Relaxed structures: CoSn2 with Pt on 3 of 8 Co sites

The cell and atoms relaxed within their starting symmetry. The learned potential PET-MAD chose the sites of any additives.

The crystal (Co5Pt3Sn16), relaxed in r2SCAN:
{"group": "I422", "cell": {"a": 9.071, "c": 11.164}, "sites": [["Co", "2a", 0, 0, 0], ["Co", "4d", 0, 0.5, 0.25], ["Co", "4e", 0, 0, 0.2491], ["Pt", "2b", 0, 0, 0.5], ["Pt", "4c", 0, 0.5, 0], ["Sn", "16k", 0.085, 0.2509, 0.6343], ["Sn", "16k", 0.0883, 0.2423, 0.1266]]}
